Relaxed structures: P42/mnm RuO2(100) on P63/mmc Cr2AlC(0001)

5 cells of RuO2(100) on 10 of Cr2AlC(0001), with [01-2] along [5-4-10]; the film is strained by +3.6% and −4.1% in the plane and −0.6% along its normal. The learned potential PET-MAD placed the film on the substrate, for up to three pairs of terminations. DFT then relaxed up to 6 Å on each side of the interface, with the rest of the substrate held and the rest of the film rigid, and the same atoms of each slab alone.

The interface (20 Al, 20 C, 40 Cr, 60 O and 30 Ru atoms), relaxed in r2SCAN+rVV10:
170
Lattice="-1.4121 7.3376 0 -8.4727 -4.8917 0 0 0 38.4" pbc="T T F"
Cr -8.47 -3.261 6.771
Cr -7.058 -0.815 6.771
Cr -4.234 -0.815 6.771
Cr -8.47 1.631 6.771
Cr -5.646 1.631 6.771
Cr -2.822 1.631 6.771
Cr -7.058 4.077 6.771
Cr -4.234 4.077 6.771
Cr -1.41 4.077 6.771
Cr -2.822 6.523 6.771
C -8.471 -4.89 7.782
C -7.059 -2.445 7.782
C -4.235 -2.445 7.782
C -8.471 0.001 7.782
C -5.647 0.001 7.782
C -2.823 0.001 7.782
C -7.059 2.447 7.782
C -4.235 2.447 7.782
C -1.41 2.447 7.782
C -2.823 4.893 7.782
Cr -8.469 -1.629 8.877
Cr -5.645 -1.629 8.877
Cr -7.057 0.816 8.877
Cr -4.232 0.816 8.877
Cr -1.408 0.816 8.877
Cr -8.469 3.262 8.877
Cr -5.645 3.262 8.877
Cr -2.82 3.262 8.877
Cr -4.232 5.708 8.877
Cr -1.408 5.708 8.877
Al -8.473 -3.261 10.976
Al -5.648 -3.261 10.976
Al -7.061 -0.815 10.976
Al -4.236 -0.815 10.976
Al -1.412 -0.815 10.976
Al -8.473 1.631 10.976
Al -5.649 1.631 10.976
Al -2.824 1.631 10.976
Al -4.236 4.076 10.976
Al -1.412 4.076 10.976
Cr -8.492 -1.635 13.03
Cr -5.628 -1.644 13.036
Cr -7.051 0.821 13.025
Cr -8.475 3.256 13.036
Cr -4.223 0.821 13.059
Cr -1.421 0.823 13.057
Cr -5.641 3.26 13.063
Cr -2.821 3.283 13.078
Cr -4.228 5.708 13.084
Cr -1.432 5.701 13.059
C -7.056 -2.457 14.084
C -8.48 -0.006 14.089
C -5.641 -0.001 14.096
C -0.012 0.005 14.114
C -7.06 2.443 14.109
C -4.229 2.455 14.142
C -1.409 2.467 14.137
C -5.644 4.884 14.146
C -2.818 0.001 14.154
C -2.82 4.899 14.194
Cr -7.056 -0.828 15.086
Cr -8.471 1.629 15.137
Cr -8.46 -3.247 15.168
Cr -4.257 -0.816 15.2
Cr -1.395 -0.782 15.223
Cr -5.658 1.624 15.174
Cr -2.816 1.644 15.196
Cr -7.081 4.054 15.173
Cr -4.248 4.069 15.216
Cr -1.376 4.087 15.238
Al -7.254 0.628 17.122
Al -4.118 0.822 17.181
Al -8.671 3.053 17.197
Al -8.545 -1.756 17.331
Al -5.696 -1.565 17.258
Al -1.426 0.791 17.3
O -5.718 1.612 17.343
Al -2.767 3.331 17.346
O -7.133 3.958 17.306
Al -2.876 -1.518 17.369
Al -5.444 3.39 17.489
Al -1.44 5.752 17.637
O -7.152 -0.935 18.281
O -2.945 4.987 18.251
O -3.128 0.058 18.43
Ru -8.411 -4.483 19.447
Ru -7.792 0.951 19.49
Ru -2.125 1.993 19.463
Ru -4.916 -1.146 19.618
Ru -4.219 4.01 19.597
O -5.77 0.512 20.225
O -7.953 2.637 20.218
O -8.778 -2.81 20.294
O -2.487 3.71 20.433
O -3.332 -1.635 20.469
O -6.087 -2.189 20.716
O -2.191 6.499 20.707
O -8.453 -0.297 20.763
O -5.349 3.096 20.782
O -3.136 1.091 20.869
Ru -7.822 -1.884 21.689
Ru -4.84 1.439 21.681
Ru -7.016 3.502 21.724
Ru -1.644 4.904 21.704
Ru -2.45 -0.5 21.763
O -7.324 -3.535 22.624
O -4.212 -0.175 22.624
O -6.529 1.814 22.616
O -1.05 3.287 22.664
O -3.339 5.19 22.673
O -6.868 -0.857 22.995
O -1.509 0.605 22.989
O -9.161 1.092 22.984
O -3.826 2.505 22.995
O -6.041 4.494 23.027
Ru -8.294 -4.624 23.935
Ru -7.461 0.748 23.945
Ru -2.091 2.217 23.928
Ru -4.348 4.149 23.94
Ru -5.189 -1.213 23.95
O -3.496 -1.548 24.888
O -5.756 0.408 24.888
O -0.39 1.876 24.888
O -8.015 2.365 24.888
O -2.649 3.833 24.888
O -6.181 -2.287 25.193
O -8.441 -0.331 25.193
O -3.074 1.137 25.193
O -5.334 3.094 25.193
O -2.227 6.518 25.193
Ru -7.865 -1.927 26.153
Ru -2.499 -0.459 26.153
Ru -4.758 1.497 26.153
Ru -7.018 3.454 26.153
Ru -1.652 4.921 26.153
O -7.303 -3.549 27.09
O -4.196 -0.124 27.09
O -6.456 1.832 27.09
O -1.09 3.3 27.09
O -3.349 5.257 27.09
O -6.877 -0.863 27.45
O -1.511 0.605 27.45
O -9.137 1.094 27.45
O -3.771 2.561 27.45
O -6.03 4.518 27.45
Ru -8.281 -4.614 28.38
Ru -5.174 -1.19 28.38
Ru -7.434 0.766 28.38
Ru -2.068 2.234 28.38
Ru -4.327 4.191 28.38
O -3.477 -1.524 29.343
O -5.737 0.432 29.343
O -0.371 1.9 29.343
O -7.996 2.389 29.343
O -2.63 3.856 29.343
O -6.128 -2.227 29.729
O -8.388 -0.27 29.729
O -3.022 1.198 29.729
O -5.281 3.154 29.729
O -2.175 6.579 29.729
Ru -7.907 -1.986 30.61
Ru -2.541 -0.518 30.61
Ru -4.8 1.439 30.61
Ru -7.06 3.395 30.61
Ru -1.694 4.863 30.61
O -7.101 -3.332 31.646
O -3.994 0.092 31.646
O -6.253 2.049 31.646
O -0.887 3.516 31.646
O -3.147 5.473 31.646

The strained slab of P42/mnm RuO2(100) alone (60 O and 30 Ru atoms), relaxed in r2SCAN+rVV10:
90
Lattice="-1.4121 7.3376 0 -8.4727 -4.8917 0 0 0 26.88" pbc="T T F"
O -5.504 -2.211 6.915
O -7.772 -0.264 6.912
O -2.397 1.203 6.912
O -4.651 3.168 6.915
O -1.559 6.579 6.912
Ru -6.302 -0.851 7.937
Ru -0.933 0.606 7.941
Ru -8.563 1.099 7.941
Ru -3.186 2.567 7.939
Ru -5.447 4.53 7.937
O -4.502 -1.085 8.798
O -6.759 0.874 8.792
O -1.397 2.34 8.797
O -9.021 2.83 8.793
O -3.657 4.295 8.801
O -7.218 -1.85 9.227
O -1.851 -0.386 9.23
O -4.109 1.571 9.228
O -6.369 3.529 9.226
O -1.006 4.996 9.23
Ru -6.671 -3.49 10.16
Ru -8.932 -1.535 10.164
Ru -3.567 -0.069 10.163
Ru -5.823 1.891 10.16
Ru -2.721 5.311 10.165
O -8.389 -3.179 11.08
O -3.022 -1.707 11.089
O -5.282 0.25 11.085
O -7.541 2.204 11.079
O -2.175 3.671 11.087
O -5.708 -2.442 11.461
O -7.967 -0.485 11.46
O -2.601 0.983 11.459
O -4.86 2.94 11.461
O -1.753 6.364 11.459
Ru -6.264 -0.816 12.396
Ru -0.898 0.651 12.394
Ru -8.524 1.141 12.394
Ru -3.158 2.607 12.396
Ru -5.418 4.564 12.397
O -4.567 -1.154 13.339
O -6.827 0.803 13.339
O -1.461 2.27 13.339
O -9.086 2.759 13.339
O -3.72 4.227 13.339
O -7.252 -1.893 13.644
O -1.886 -0.425 13.644
O -4.145 1.531 13.644
O -6.405 3.488 13.644
O -1.039 4.955 13.644
Ru -6.676 -3.489 14.604
Ru -8.936 -1.533 14.604
Ru -3.57 -0.065 14.604
Ru -5.829 1.892 14.604
Ru -2.722 5.316 14.604
O -8.374 -3.154 15.541
O -3.008 -1.687 15.541
O -5.267 0.27 15.541
O -7.526 2.227 15.541
O -2.16 3.694 15.541
O -5.689 -2.425 15.901
O -7.948 -0.469 15.901
O -2.582 0.999 15.901
O -4.841 2.956 15.901
O -1.735 6.38 15.901
Ru -6.245 -0.796 16.831
Ru -0.879 0.672 16.831
Ru -8.505 1.161 16.831
Ru -3.139 2.628 16.831
Ru -5.398 4.585 16.831
O -4.548 -1.13 17.794
O -6.807 0.827 17.794
O -1.441 2.294 17.794
O -9.067 2.783 17.794
O -3.701 4.251 17.794
O -7.199 -1.832 18.18
O -1.833 -0.365 18.18
O -4.093 1.592 18.18
O -6.352 3.549 18.18
O -0.986 5.016 18.18
Ru -6.718 -3.548 19.061
Ru -8.978 -1.591 19.061
Ru -3.612 -0.124 19.061
Ru -5.871 1.833 19.061
Ru -2.765 5.257 19.061
O -8.172 -2.938 20.097
O -2.806 -1.47 20.097
O -5.065 0.486 20.097
O -7.324 2.443 20.097
O -1.958 3.911 20.097

The interface (20 Al, 20 C, 40 Cr, 60 O and 30 Ru atoms), relaxed in r2SCAN+rVV10:
170
Lattice="-1.4121 7.3376 0 -8.4727 -4.8917 0 0 0 38.4" pbc="T T F"
Al -8.477 -3.255 6.68
Al -5.653 -3.255 6.68
Al -7.065 -0.809 6.68
Al -4.241 -0.809 6.68
Al -1.417 -0.809 6.68
Al -8.477 1.637 6.68
Al -5.653 1.637 6.68
Al -2.829 1.637 6.68
Al -4.241 4.082 6.68
Al -1.417 4.082 6.68
Cr -7.061 -4.074 8.856
Cr -8.473 -1.628 8.856
Cr -5.649 -1.628 8.856
Cr -2.824 -1.628 8.856
Cr -7.061 0.818 8.856
Cr -4.237 0.818 8.856
Cr -1.412 0.818 8.856
Cr -5.649 3.264 8.856
Cr -2.824 3.264 8.856
Cr -1.412 5.71 8.856
C -7.061 -2.442 9.914
C -4.236 -2.442 9.914
C -8.473 0.004 9.914
C -5.649 0.004 9.914
C -2.824 0.004 9.914
C 0 0.004 9.914
C -7.061 2.45 9.914
C -4.236 2.45 9.914
C -1.412 2.45 9.914
C -2.824 4.895 9.914
Cr -8.472 -3.258 10.995
Cr -5.647 -3.259 10.995
Cr -7.06 -0.813 10.995
Cr -4.235 -0.813 10.995
Cr -1.411 -0.813 10.995
Cr -8.472 1.633 10.995
Cr -5.647 1.633 10.995
Cr -2.823 1.633 10.995
Cr -4.235 4.079 10.995
Cr -1.411 4.079 10.995
Al -8.481 -1.608 13.072
Al -5.676 -1.65 13.079
Al -7.05 0.81 13.084
Al -4.26 0.828 13.063
Al -1.418 0.795 13.063
Al -8.457 3.257 13.067
Al -5.64 3.26 13.091
Al -2.822 3.277 13.062
Al -4.229 5.694 13.063
Al -1.411 5.71 13.064
Cr -8.431 -3.233 15.129
Cr -4.232 -0.825 15.109
Cr -2.855 1.665 15.113
Cr -7.083 -0.856 15.226
Cr -8.476 1.639 15.175
Cr -5.644 1.634 15.23
Cr -7.047 4.064 15.205
Cr -4.166 4.09 15.195
Cr -1.445 4.134 15.178
Cr -2.826 6.457 15.176
C -1.401 2.468 16.079
C -5.667 -0.012 16.215
C -2.806 0.022 16.157
C -0.032 0.037 16.158
C -4.222 2.43 16.248
C -5.613 4.872 16.16
C -7.112 -2.466 16.317
C -8.5 -0.019 16.276
C -7.063 2.429 16.311
C -2.801 4.897 16.408
Cr -1.434 0.884 17.211
Cr -5.585 -1.661 17.266
Cr -2.937 -1.552 17.326
Cr -4.172 0.69 17.272
Cr -7.077 0.761 17.279
Cr -8.501 3.225 17.278
Cr -5.58 3.343 17.328
Cr -8.626 -1.671 17.364
Cr -2.787 3.086 17.382
Cr -1.338 5.836 17.355
O -4.404 -0.804 18.515
O -4.146 4.026 18.52
O -1.516 2.209 18.6
O -9.317 2.313 18.728
O -6.848 0.677 19.018
Ru -6.494 -1.261 19.513
Ru -1.304 0.153 19.529
Ru -8.813 0.55 19.557
Ru -3.579 2.176 19.561
Ru -5.978 4.105 19.618
O -8.307 -1.158 20.304
O -2.21 5.753 20.284
O -6.239 -3.014 20.396
O -3.045 0.477 20.375
O -5.303 2.401 20.38
O -0.366 1.125 20.92
O -2.532 3.164 20.894
O -4.841 5.096 20.863
O -5.678 -0.298 20.985
O -8.005 1.651 20.997
Ru -3.106 4.808 21.741
Ru -7.117 -4.031 21.829
Ru -3.939 -0.565 21.782
Ru -6.225 1.379 21.805
Ru -0.829 2.81 21.771
O -7.596 -2.356 22.729
O -2.204 -0.878 22.677
O -4.487 1.079 22.702
O -6.772 3.036 22.7
O -1.368 4.493 22.652
O -4.891 -1.62 23.088
O -7.168 0.329 23.103
O -1.812 1.806 23.093
O -9.449 2.268 23.123
O -4.055 3.764 23.068
Ru -6.613 -1.302 24.012
Ru -1.262 0.163 24.017
Ru -8.886 0.639 24.012
Ru -3.511 2.129 24.006
Ru -5.767 4.08 24
O -6.057 -2.924 24.962
O -8.317 -0.967 24.962
O -2.951 0.5 24.962
O -5.21 2.457 24.962
O -2.103 5.881 24.962
O -5.632 -0.228 25.266
O -0.266 1.239 25.266
O -7.891 1.729 25.266
O -2.525 3.196 25.266
O -4.785 5.153 25.266
Ru -7.055 -4.013 26.226
Ru -3.948 -0.589 26.226
Ru -6.208 1.368 26.226
Ru -0.842 2.836 26.226
Ru -3.101 4.792 26.226
O -7.617 -2.391 27.163
O -2.251 -0.923 27.163
O -4.51 1.033 27.163
O -6.769 2.99 27.163
O -1.403 4.457 27.163
O -4.936 -1.653 27.523
O -7.195 0.304 27.523
O -1.829 1.772 27.523
O -9.455 2.261 27.523
O -4.088 3.728 27.523
Ru -6.639 -1.325 28.453
Ru -1.273 0.142 28.453
Ru -8.898 0.632 28.453
Ru -3.532 2.099 28.453
Ru -5.791 4.056 28.453
O -6.077 -2.948 29.416
O -8.336 -0.991 29.416
O -2.97 0.477 29.416
O -5.229 2.433 29.416
O -2.123 5.857 29.416
O -5.685 -0.289 29.802
O -0.319 1.179 29.802
O -7.944 1.668 29.802
O -2.578 3.135 29.802
O -4.837 5.092 29.802
Ru -7.013 -3.954 30.683
Ru -3.906 -0.53 30.683
Ru -6.165 1.427 30.683
Ru -0.799 2.894 30.683
Ru -3.059 4.851 30.683
O -7.819 -2.608 31.719
O -2.453 -1.14 31.719
O -4.712 0.817 31.719
O -6.972 2.773 31.719
O -1.606 4.241 31.719
